Relaxed crystal structures

Sr4Cu2O7 (C2/m), relaxed in r2SCAN+U:
{"group": "C2/m", "cell": {"a": 12.949, "b": 3.848, "c": 7.559, "beta": 107.08}, "sites": [["Sr", "4i", 0.6362, 0, 0.0679], ["Sr", "4i", 0.6513, 0, 0.576], ["Cu", "4i", -0.0033, 0, 0.2608], ["O", "2a", 0, 0, 0], ["O", "4i", 0.498, 0, 0.2776], ["O", "4i", 0.1506, 0, 0.3468], ["O", "4i", 0.841, 0, 0.1883]]}
